Relaxed crystal structures

Mn4Al3 (I4/mmm), no spin, relaxed in r2SCAN:
{"group": "I4/mmm", "cell": {"a": 2.831, "c": 20.544}, "sites": [["Mn", "4e", 0, 0, 0.1377], ["Mn", "4e", 0, 0, 0.426], ["Al", "2a", 0, 0, 0], ["Al", "4e", 0, 0, 0.2944]]}

MnAl5 (C2/m), relaxed in r2SCAN:
{"group": "C2/m", "cell": {"a": 4.816, "b": 8.436, "c": 4.745, "beta": 109.09}, "sites": [["Mn", "2a", 0, 0, 0], ["Al", "4g", 0, 0.3322, 0], ["Al", "2d", 0, 0.5, 0.5], ["Al", "4h", 0, 0.1622, 0.5]]}
